Relaxed surfaces of V5Si3 (I4/mcm)

Miller indices refer to the conventional cell with roughly a = 9.3 Å, c = 4.7 Å. A slab's termination, or an adsorbate's site, needn't be the most stable one. Unless it was free, the lattice is the bulk crystal's, which may come from another functional.

A (101) slab (18 Si and 30 V atoms), relaxed in PBEsol:
48
Lattice="6.9848 0 0 0.7833 6.9407 0 0 0 26.4743" pbc="T T F"
V 3.406 0.16 7.633
Si 1.113 1.019 7.785
Si 7.489 4.534 7.836
V 5.043 4.696 8.023
V 2.497 3.051 8.1
Si 4.73 2.091 8.283
V 6.643 6.784 8.31
V 2.498 5.669 8.777
V 6.868 2.615 9.298
V 2.628 1.43 9.92
Si 4.609 6.196 9.915
V 4.266 3.79 10.026
Si 0.446 0.36 10.081
V 6.823 5.205 10.249
Si 1.796 3.688 10.496
V 5.166 1.137 10.781
V 2.618 5.776 11.511
Si 5.942 3.241 11.796
V 0.916 1.772 12.108
V 3.509 3.144 12.205
Si 7.37 6.607 12.187
V 5.118 5.507 12.33
Si 3.116 0.721 12.485
V 0.926 4.257 12.932
V 5.276 1.284 13.542
Si 3.085 4.82 13.989
V 1.084 0.034 14.144
V 2.692 2.397 14.269
Si 6.6 5.875 14.287
V 5.285 3.769 14.367
Si 0.259 2.3 14.678
V 4.367 6.706 14.963
V 1.036 4.404 15.694
Si 4.406 1.853 15.978
V 6.363 0.336 16.226
V 1.935 1.751 16.448
Si 5.755 5.181 16.393
V 3.574 4.112 16.555
Si 2.376 6.286 16.559
V 6.318 2.926 17.176
V 4.487 6.813 17.698
Si 1.472 3.45 18.191
V 7.326 5.697 18.164
V 3.704 2.49 18.375
V 1.158 0.845 18.451
Si 5.697 1.007 18.638
Si 5.089 4.522 18.69
V 2.796 5.381 18.841

A (001) slab (30 Si and 50 V atoms), relaxed in PBEsol with the first 32 atoms held:
80
Lattice="9.3077 0 0 0 9.3077 0 0 0 25.0855" pbc="T T F"
V 7.214 0.696 10.788
Si 3.109 1.545 10.788
V 0.696 2.094 10.788
V 5.35 2.56 10.788
Si 7.763 3.109 10.788
V 2.56 3.958 10.788
V 6.748 5.35 10.788
Si 1.545 6.199 10.788
V 3.958 6.748 10.788
V 8.612 7.214 10.788
Si 6.199 7.763 10.788
V 2.094 8.612 10.788
Si 0 0 11.958
V 4.654 0 11.958
V 0 4.654 11.958
Si 4.654 4.654 11.958
V 2.094 0.696 13.127
Si 6.199 1.545 13.127
V 8.612 2.094 13.127
V 3.958 2.56 13.127
Si 1.545 3.109 13.127
V 6.748 3.958 13.127
V 2.56 5.35 13.127
Si 7.763 6.199 13.127
V 5.35 6.748 13.127
V 0.696 7.214 13.127
Si 3.109 7.763 13.127
V 7.214 8.612 13.127
Si 0 0 14.297
V 4.654 0 14.297
V 0 4.654 14.297
Si 4.654 4.654 14.297
Si 0 0 7.243
Si 4.654 4.654 7.243
V 4.654 0 7.374
V 0 4.654 7.374
V 2.116 0.629 8.497
Si 6.27 1.616 8.541
V 8.679 2.116 8.497
V 4.025 2.538 8.497
Si 1.616 3.038 8.541
V 6.77 4.025 8.497
V 2.538 5.283 8.497
Si 7.692 6.27 8.541
V 5.283 6.77 8.497
V 0.629 7.192 8.497
Si 3.038 7.692 8.541
V 7.192 8.679 8.497
V 4.654 0 9.543
V 0 4.654 9.543
Si 0 0 9.594
Si 4.654 4.654 9.594
Si 3.128 1.526 15.403
Si 7.782 3.128 15.403
Si 1.526 6.18 15.403
Si 6.18 7.782 15.403
V 7.253 0.689 15.466
V 0.689 2.054 15.466
V 5.343 2.6 15.466
V 2.6 3.965 15.466
V 6.708 5.343 15.466
V 3.965 6.708 15.466
V 8.619 7.253 15.466
V 2.054 8.619 15.466
Si 0 0 16.756
V 4.654 0 16.798
V 0 4.654 16.798
Si 4.654 4.654 16.756
V 2.142 0.681 17.57
V 8.626 2.142 17.57
V 3.973 2.512 17.57
V 6.796 3.973 17.57
V 2.512 5.335 17.57
V 5.335 6.796 17.57
V 0.681 7.166 17.57
V 7.166 8.626 17.57
Si 6.221 1.567 17.845
Si 1.567 3.087 17.845
Si 7.74 6.221 17.845
Si 3.087 7.74 17.845

A (211) slab (24 Si and 40 V atoms), relaxed in PBEsol:
64
Lattice="6.9848 0 0 -2.3498 9.3291 0 0 0 26.9862" pbc="T T F"
Si 3.042 4.808 7.392
V 0.954 3.561 7.641
Si 5.842 2.241 7.885
Si -1.069 6.916 7.92
V 3.409 2.279 8.086
V 5.244 4.616 8.469
V 1.091 5.929 8.528
V 0.268 9.015 8.693
V 3.552 6.567 9.102
V 0.904 1.701 9.222
V 5.059 0.364 9.268
Si -2.026 8.577 9.336
V 2.685 3.847 9.641
Si 0.203 4.202 9.963
V 5.214 2.724 10.349
Si 1.556 7.753 10.335
Si 3.05 1.573 10.425
V -0.691 6.684 10.465
Si 4.388 5.166 10.904
Si 6.61 0.776 11.135
V 1.944 5.458 11.188
V 3.748 7.705 11.502
V -0.522 9.052 11.474
V 1.063 2.746 11.742
V 4.369 0.389 12.139
V 3.545 3.36 12.359
V -0.642 4.767 12.366
Si 5.805 2.337 12.713
V 1.129 7.029 12.691
Si -1.32 7.298 13.006
V 3.716 5.843 13.416
Si 2.328 1.513 13.456
Si 1.524 4.735 13.53
V 0.136 0.405 13.571
Si 2.822 8.279 13.98
Si 5.031 3.911 14.273
V 0.373 8.548 14.295
V 4.494 1.481 14.621
V 0.307 2.888 14.627
V -0.517 5.859 14.848
V 2.789 3.502 15.244
V 2.024 6.525 15.513
V 4.739 7.872 15.484
V 1.908 0.79 15.798
Si 4.227 5.472 15.851
Si 6.449 1.082 16.082
V 2.193 8.893 16.521
V 5.622 3.524 16.637
Si 0.802 4.675 16.561
Si -0.055 7.824 16.652
Si 3.648 2.046 17.024
V 1.167 2.401 17.345
Si 3.528 7 17.65
V -1.207 5.884 17.718
V 2.948 4.547 17.764
V -2.05 9.01 17.884
V 1.234 6.562 18.293
V 2.761 0.319 18.458
V 5.593 1.632 18.517
V 0.443 3.969 18.9
Si 4.994 4.007 19.102
Si 2.571 8.662 19.067
V 2.897 2.687 19.345
Si 0.809 1.44 19.595

A (100) slab (18 Si and 30 V atoms), relaxed in PBEsol:
48
Lattice="4.678 0 0 0 9.3077 0 0 0 28.9871" pbc="T T F"
V 2.339 0.738 7.565
V 0 8.57 7.565
Si 0 1.626 8.278
Si 2.339 7.681 8.278
V 2.339 2.429 9.183
V 0 6.879 9.183
Si 1.169 4.654 9.598
Si 3.508 4.654 9.598
V 1.169 0 9.881
V 3.508 0 9.881
V 0 2.598 10.544
V 2.339 6.71 10.544
Si 2.339 1.546 11.429
Si 0 7.762 11.429
V 2.339 3.988 11.837
V 0 5.319 11.837
V 0 0.706 12.423
V 2.339 8.602 12.423
Si 0 3.129 12.926
Si 2.339 6.178 12.926
V 2.339 2.105 13.826
V 0 7.202 13.826
Si 1.169 0 14.494
Si 3.508 0 14.494
V 1.169 4.654 14.494
V 3.508 4.654 14.494
V 0 2.105 15.161
V 2.339 7.202 15.161
Si 2.339 3.129 16.061
Si 0 6.178 16.061
V 2.339 0.706 16.564
V 0 8.602 16.564
V 0 3.988 17.15
V 2.339 5.319 17.15
Si 0 1.546 17.558
Si 2.339 7.762 17.558
V 2.339 2.598 18.443
V 0 6.71 18.443
V 1.169 0 19.106
V 3.508 0 19.106
Si 1.169 4.654 19.389
Si 3.508 4.654 19.389
V 0 2.429 19.804
V 2.339 6.879 19.804
Si 2.339 1.626 20.709
Si 0 7.681 20.709
V 0 0.738 21.422
V 2.339 8.57 21.422

A (112) slab (30 Si and 50 V atoms), relaxed in PBEsol:
80
Lattice="6.9848 0 0 0 13.163 0 0 0 25.5798" pbc="T T F"
V 4.156 3.291 7.425
Si 1.729 3.291 7.822
V 1.632 8.529 7.989
V 1.632 11.216 7.989
Si 0.308 0.088 8.14
Si 0.308 6.493 8.14
V 2.623 1.022 8.153
V 2.623 5.559 8.153
Si 3.89 7.656 8.371
Si 3.89 12.088 8.371
V 5.047 1.055 8.951
V 5.047 5.527 8.951
Si 5.96 3.291 9.214
V 6.102 8.506 9.17
V 6.102 11.238 9.17
V 3.489 9.872 9.304
V 3.513 3.291 9.505
V 0.93 1.942 9.81
V 0.93 4.639 9.81
Si 1.013 9.872 10.004
V 1.824 7.556 10.099
V 1.824 12.189 10.099
Si 6.608 0 10.541
Si 6.608 6.582 10.541
Si 3.076 1.101 10.663
Si 3.076 5.48 10.663
V 4.366 7.56 11.03
V 4.366 12.184 11.03
Si 5.162 9.872 11.204
V 5.27 1.948 11.384
V 5.27 4.633 11.384
V 2.699 3.291 11.724
V 2.761 9.872 11.692
Si 0.249 3.291 12.031
V 0.122 8.565 12.061
V 0.122 11.18 12.061
V 1.059 0.972 12.35
V 1.059 5.609 12.35
Si 5.81 6.593 12.79
Si 2.317 7.705 12.79
Si 2.317 12.039 12.79
Si 5.81 13.151 12.79
V 3.576 0.972 13.229
V 3.576 5.609 13.229
Si 4.386 3.291 13.549
V 4.513 8.565 13.518
V 4.513 11.18 13.518
V 1.936 3.291 13.855
V 1.874 9.872 13.888
V 6.349 1.948 14.195
V 6.349 4.633 14.195
Si 6.458 9.872 14.376
V 0.269 7.56 14.55
V 0.269 12.184 14.55
Si 1.559 1.101 14.917
Si 1.559 5.48 14.917
Si 5.011 0 15.039
Si 5.011 6.582 15.039
V 2.811 7.556 15.481
V 2.811 12.189 15.481
Si 3.622 9.872 15.576
V 3.705 1.942 15.769
V 3.705 4.639 15.769
V 1.122 3.291 16.075
V 1.146 9.872 16.276
Si 5.66 3.291 16.366
V 5.517 8.506 16.41
V 5.517 11.238 16.41
V 6.572 1.055 16.628
V 6.572 5.527 16.628
Si 0.745 7.656 17.209
Si 0.745 12.088 17.209
Si 4.327 0.088 17.44
V 2.012 1.022 17.427
V 2.012 5.559 17.427
Si 4.327 6.493 17.44
V 3.003 8.529 17.59
V 3.003 11.216 17.59
Si 2.906 3.291 17.758
V 0.479 3.291 18.154

A (110) slab (12 Si and 20 V atoms), relaxed in PBEsol with the first 12 atoms held:
32
Lattice="4.678 0 0 2.339 6.5815 0 0 0 26.7343" pbc="T T F"
V 4.678 0.989 11.889
V 4.678 5.593 11.889
Si 4.678 3.291 12.756
V 2.339 1.973 12.873
V 2.339 4.609 12.873
Si 1.169 0 13.862
Si 3.508 0 13.862
V 4.678 1.973 14.85
V 4.678 4.609 14.85
Si 2.339 3.291 14.967
V 2.339 0.989 15.834
V 2.339 5.593 15.834
Si 1.169 0 7.285
Si 3.508 0 7.285
V 2.339 1.996 8.329
Si 4.678 3.291 8.261
V 2.339 4.585 8.329
V 4.678 1.015 9.242
V 4.678 5.567 9.242
Si 2.339 1.091 10.571
V 1.169 3.291 10.556
V 3.509 3.291 10.556
Si 2.339 5.49 10.571
V 1.185 3.291 17.14
V 3.493 3.291 17.14
Si 4.678 1.12 17.157
Si 4.678 5.461 17.157
V 2.339 1.041 18.357
V 2.339 5.541 18.357
V 4.678 2.155 19.336
V 4.678 4.426 19.336
Si 2.339 3.291 19.448

A (111) slab (36 Si and 60 V atoms), relaxed in PBEsol:
96
Lattice="10.4171 0 0 -2.1007 10.2031 0 0 0 25.9989" pbc="T T F"
Si 7.486 0.839 7.466
Si 3.8 1.101 8.003
Si 4.635 4.649 7.998
Si -1.563 9.837 8.002
V 7.025 5.395 8.104
V 8.596 7.352 8.095
V 9.588 1.857 8.23
V -0.654 4.746 8.207
V 3.615 9.591 8.221
V 2.206 5.534 8.295
V 5.805 2.423 8.439
Si 1.26 3.219 8.53
V 0.761 9.135 8.569
V 6.484 9.19 8.627
V 4.791 7.081 8.693
Si 0.283 6.841 9.235
Si 7.905 3.435 9.287
V 3.525 3.062 9.646
V 1.862 1.027 9.676
V 2.51 7.691 9.907
V 7.482 1.09 9.99
Si 6.891 7.142 9.956
V 4.751 0.374 10.126
Si 9.925 0.394 10.111
Si 3.695 5.474 10.137
V 8.837 5.537 10.139
V 6.045 4.861 10.292
V -1.466 8.435 10.296
V -0.464 2.861 10.499
V 1.266 4.972 10.479
Si 4.51 9.037 10.458
Si 5.52 2.549 11.068
Si 0.679 9.396 11.109
Si 1.725 2.841 11.684
V 4.96 6.968 11.686
V 6.637 9.047 11.68
V 7.683 3.488 11.891
V 0.188 7.079 11.879
Si 8.845 1.285 12.041
Si 2.581 6.391 12.032
V 3.642 1.288 12.06
V 7.811 6.366 12.094
V 0.822 0.624 12.245
V 3.721 4.167 12.251
Si -0.699 4.82 12.349
V 6.434 0.697 12.431
V 2.671 8.859 12.449
Si 5.881 5.108 13.004
Si 8.651 8.519 12.995
V -0.219 2.728 13.568
V 1.444 4.768 13.55
Si 4.814 8.808 13.65
V 0.394 9.46 13.748
V 5.393 2.8 13.753
V 2.574 2.136 13.939
V 6.721 7.262 13.905
Si 7.788 2.14 13.958
Si 1.534 7.237 13.967
V 3.927 6.548 14.12
V 6.849 10.14 14.108
Si 4.491 0.583 14.315
V 7.895 4.581 14.318
V -0.845 6.66 14.312
Si 0.695 0.875 14.931
Si 3.436 4.232 14.889
V 6.679 0.563 15.5
Si -0.395 4.591 15.541
V 2.849 8.656 15.52
V 5.581 5.192 15.702
V 8.487 8.767 15.707
Si 6.708 3.03 15.888
V 1.464 3.051 15.873
V 5.695 8.09 15.86
Si 0.42 8.154 15.861
V 9.151 2.335 16.008
Si 7.641 6.486 16.043
V 1.605 5.937 16.092
V 4.353 2.398 16.323
V 2.69 0.363 16.353
Si 6.627 10.193 16.712
Si 3.832 6.787 16.764
V -0.677 6.546 17.306
V 8.048 4.437 17.371
V 3.354 4.493 17.43
Si 4.955 0.205 17.469
V 0.411 1.002 17.56
V 1.908 8.094 17.704
V 7.044 1.567 17.769
V 0.5 4.037 17.778
V 4.769 8.882 17.792
V 5.936 6.275 17.903
V 7.507 8.233 17.895
Si 2.416 2.324 17.996
Si 5.678 3.791 17.997
Si -0.52 8.979 18.001
Si 9.146 2.586 18.532

A (321) slab (30 Si and 50 V atoms), relaxed in PBEsol:
80
Lattice="6.9848 0 0 3.0685 12.8355 0 0 0 25.0924" pbc="T T F"
Si 3.027 4.022 7.382
Si 5.878 6.046 7.384
V 7.27 12.52 7.549
Si 1.777 0.169 7.595
V 7.3 8.142 7.678
V 5.456 10.546 7.772
V 1.026 2.682 7.861
V 2.706 8.968 8.143
V 8.083 5.375 8.187
Si 5.877 1.41 8.301
Si 4.995 8.101 8.301
V 3.463 1.719 8.523
V 5.291 3.913 8.452
V 2.925 11.753 8.522
V 3.521 6.137 8.592
Si 7.77 10.475 8.634
Si 8.513 7.504 9.619
Si 4.221 9.96 9.729
V 5.71 11.969 9.727
V 0.889 1.323 9.831
V 2.678 3.546 9.776
V 6.287 6.496 9.888
Si 7.217 3.97 9.965
V 8.236 12.747 10.187
V 6.477 9.1 10.294
Si 4.389 5.126 10.647
V 5.255 2.617 10.652
V 3.748 7.727 10.654
V 8.971 9.894 10.785
V 1.948 5.464 10.89
Si 3.492 11.888 10.866
Si 3.097 1.466 11.003
Si 6.952 11.327 11.759
Si 6.595 0.954 11.968
V 8.116 7.343 12.015
V 1.076 2.97 12.06
V 6.343 5.092 12.178
Si 5.676 7.718 12.194
V 4.771 10.217 12.15
V 3.564 3.708 12.477
V 1.854 0.076 12.616
V 3.715 6.403 12.942
Si 2.811 8.902 12.899
V 9.129 11.528 12.915
V 4.342 0.814 13.032
Si 5.808 2.83 13.124
V 7.356 9.277 13.077
Si 1.535 5.292 13.334
Si 2.321 2.318 14.089
Si 4.995 4.732 14.226
V 6.539 11.156 14.202
V 6.5 6.725 14.307
V 7.148 1.167 14.44
V 4.738 8.892 14.438
Si 4.097 11.494 14.445
V 2.009 7.52 14.798
V 7.235 3.873 14.905
Si 8.255 12.65 15.128
V 9.184 10.124 15.205
V 2.741 0.238 15.317
V 4.53 2.462 15.261
V 2.776 4.651 15.366
Si 4.265 6.66 15.363
Si 6.958 9.115 15.474
Si 7.701 6.145 16.458
V 4.965 10.483 16.501
V 1.955 2.065 16.57
V 5.561 4.867 16.57
V 3.196 12.707 16.64
Si 6.526 2.375 16.792
Si 3.492 8.519 16.791
V 5.781 7.652 16.949
V 7.388 11.245 16.906
V 4.392 1.102 17.231
V 3.031 6.074 17.32
V 8.171 8.478 17.414
Si 3.641 3.616 17.498
V 1.217 4.099 17.544
Si 2.609 10.574 17.709
Si 5.46 12.598 17.71

A (411) slab (36 Si and 60 V atoms), relaxed in PBEsol:
96
Lattice="9.6205 0 0 1.0905 10.3599 0 0 0 26.0477" pbc="T T F"
Si 7.085 5.9 7.346
V 6.498 0.463 7.538
V 2.668 7.56 7.544
Si 9.925 8.274 7.56
Si 2.548 1.501 7.913
Si 8.696 1.52 7.91
V 4.757 4.882 7.937
V 7.147 3.552 8.038
Si 5.251 7.297 8.048
V 5.133 9.812 8.023
V 0.734 3.352 8.099
Si 2.174 5.327 8.243
V 7.485 8.37 8.179
V 2.08 9.958 8.161
V 4.992 1.996 8.491
V 9.282 5.928 8.533
V 3.15 3.334 9.418
V 9.345 9.919 9.394
Si 3.668 8.512 9.482
Si 5.659 0.037 9.745
V 1.446 7.431 9.731
V 0.652 1.815 9.862
Si 8.614 4.004 9.948
V 6.8 6.01 9.865
V 3.891 6.064 9.944
V 7.23 1.929 10.032
Si 5.484 3.917 9.995
V 3.078 0.485 10.152
Si 8.469 7.796 10.316
V 1.388 4.531 10.463
V 5.856 8.292 10.545
Si 1.956 9.741 10.547
V 4.856 1.969 11.366
Si 8.786 0.653 11.532
V 9.305 5.789 11.484
Si 2.265 2.538 11.632
V 7.688 9.862 11.91
V 6.88 4.298 11.973
V 3.831 4.4 12.049
Si 2.038 6.404 11.95
Si 5.24 6.432 11.99
V 3.46 8.411 11.979
V 10.025 8.566 12.092
V 9.258 3.012 12.152
Si 5.072 10.23 12.347
Si 7.066 1.866 12.523
V 7.592 7.055 12.489
V 1.351 0.49 12.706
V 1.445 4.453 13.341
Si 5.351 3.077 13.525
V 5.916 8.248 13.559
Si 8.435 5.073 13.701
V 3.159 1.931 13.895
V 8.586 0.543 13.999
V 3.483 6.737 13.956
V 5.537 0.645 14.074
V 5.819 5.441 14.138
V 10.048 6.892 14.068
Si 1.849 8.899 14.098
Si 8.268 8.87 14.058
Si 0.532 2.405 14.416
Si 3.631 4.29 14.516
V 4.202 9.514 14.564
V 7.561 2.974 14.681
Si 1.931 5.562 15.501
V 7.651 7.011 15.503
V 1.409 0.412 15.585
Si 5.039 7.507 15.732
V 9.339 4.458 15.896
V 5.187 3.014 16.016
Si 3.803 0.939 16.1
Si 6.933 1.026 16.052
V 9.617 9.239 16.103
V 2.145 3.128 16.185
V 6.708 9.292 16.183
Si 6.758 4.906 16.303
V 2.441 7.872 16.317
V 9.267 1.609 16.629
Si 9.84 6.791 16.565
V 4.162 5.384 16.654
V 4.226 9.375 17.515
V 7.425 2.947 17.557
Si 1.713 9.976 17.805
V 2.063 1.591 17.949
V 1.807 5.345 17.886
V 6.023 6.933 17.869
V 5.27 1.391 18.009
V 8.375 5.491 18.025
Si 8.256 8.006 18
V 7.66 0.061 18.111
Si 3.721 3.423 18.138
Si 9.869 3.442 18.135
V 5.919 4.48 18.51
Si 3.583 7.029 18.488
V 1.219 7.743 18.504
Si 6.423 9.403 18.701

A (301) slab (24 Si and 40 V atoms), relaxed in PBEsol with the first 24 atoms held:
64
Lattice="9.3077 0 0 4.6538 8.42 0 0 0 24.7748" pbc="T T F"
Si 7.763 3.426 10.584
Si 6.199 6.24 10.573
V 8.612 5.936 11.031
V 2.56 0.238 11.158
Si 4.654 1.598 11.225
V 9.308 1.598 11.225
V 2.56 2.957 11.291
V 3.958 5.679 11.419
Si 10.853 5.375 11.876
Si 12.416 8.189 11.866
V 10.004 7.886 12.324
V 6.748 2.188 12.451
Si 4.654 3.547 12.518
V 9.308 3.547 12.518
V 6.748 4.906 12.584
V 5.35 7.628 12.712
Si 1.545 1.718 13.159
Si 7.763 7.325 13.169
V 3.958 1.415 13.616
V 2.56 4.137 13.744
Si 4.654 5.496 13.81
V 9.308 5.496 13.81
V 11.867 6.855 13.877
V 8.612 1.157 14.004
Si 9.264 4.101 7.222
V 4.318 4.044 7.408
V 2.13 3.047 7.477
V 11.478 5.537 7.584
V 5.577 0.188 7.816
Si 12.541 7.91 7.937
Si 6.206 2.586 8
Si 9.209 6.249 8.3
V 8.581 1.984 8.472
V 7.214 4.815 8.599
V 4.673 5.962 8.65
V 7.171 7.585 8.797
V 3.993 1.843 8.919
Si 1.554 1.564 9.325
Si 3.077 4.337 9.439
V 9.965 4.08 9.685
V 11.34 6.674 9.832
V 6.72 1.008 9.926
Si 9.276 8.037 9.929
V 4.674 8.053 9.912
V 5.348 3.749 10.155
Si 6.213 0.82 14.41
Si 7.751 3.673 14.407
V 5.325 3.305 14.883
V 6.727 6.043 15.094
Si 4.671 7.496 15.097
V 9.347 7.494 15.124
V 2.067 0.479 15.276
V 9.913 3.045 15.313
Si 3.062 2.731 15.696
Si 10.839 5.481 15.768
V 3.995 5.307 16.085
V 11.847 7.901 16.186
V 4.764 1.134 16.329
V 7.272 2.247 16.252
V 8.455 5.14 16.424
Si 9.284 0.932 16.628
Si 6.115 4.376 17.043
Si 7.833 7.521 16.983
V 5.556 6.804 17.221

A (210) slab (30 Si and 50 V atoms), relaxed in PBEsol:
80
Lattice="4.678 0 0 0 20.8126 0 0 0 24.2669" pbc="T T F"
Si 0 16.702 7.294
V 2.339 8.74 7.572
V 2.339 12.058 7.646
Si 0 0.667 7.82
V 2.339 2.013 7.869
Si 1.192 4.219 7.877
Si 3.486 4.219 7.877
Si 0 7.597 7.857
V 0 19.029 7.994
V 1.208 14.665 8.097
V 3.47 14.665 8.097
V 2.339 6.433 8.324
V 0 10.056 8.3
Si 0 12.541 8.466
V 2.339 17.182 8.451
V 2.339 20.351 8.56
V 0 2.618 9.418
Si 2.339 10.354 9.355
V 0 5.691 9.495
V 0 16.562 9.799
V 2.339 12.787 9.886
V 1.16 8.294 10.037
V 3.518 8.294 10.037
Si 2.339 1.395 10.124
V 2.339 3.849 10.131
Si 2.339 15.303 10.138
Si 1.174 18.743 10.064
Si 3.504 18.743 10.064
V 0 0.104 10.336
V 0 10.943 10.488
V 0 14.044 10.553
Si 2.339 6.242 10.737
Si 0 4.138 11.41
V 2.339 17.217 11.616
V 2.339 20.294 11.628
V 2.339 10.316 11.803
V 0 6.546 12.022
V 1.158 2.081 12.133
V 3.52 2.081 12.133
Si 0 9.033 12.096
Si 1.169 12.488 12.133
Si 3.509 12.488 12.133
Si 0 15.942 12.171
V 0 18.429 12.245
V 2.339 14.659 12.464
V 2.339 4.681 12.639
V 2.339 7.758 12.651
Si 0 0.024 12.857
Si 2.339 18.733 13.53
V 0 10.931 13.714
V 0 14.032 13.779
V 0 4.059 13.93
V 2.339 0.313 14.136
Si 2.339 2.768 14.143
Si 2.339 9.672 14.129
Si 1.174 6.232 14.203
Si 3.504 6.232 14.203
V 1.16 16.681 14.23
V 3.518 16.681 14.23
V 2.339 12.188 14.381
V 0 8.413 14.468
V 0 1.545 14.849
V 0 19.284 14.772
Si 2.339 14.621 14.912
V 2.339 4.624 15.707
V 2.339 7.793 15.816
Si 0 12.434 15.801
V 2.339 18.542 15.943
V 0 14.919 15.967
V 1.208 10.31 16.17
V 3.47 10.31 16.17
V 0 5.946 16.273
V 2.339 2.15 16.398
Si 0 3.495 16.447
Si 0 17.378 16.41
Si 1.192 20.756 16.39
Si 3.486 20.756 16.39
V 2.339 12.917 16.621
V 2.339 16.235 16.695
Si 0 8.273 16.973
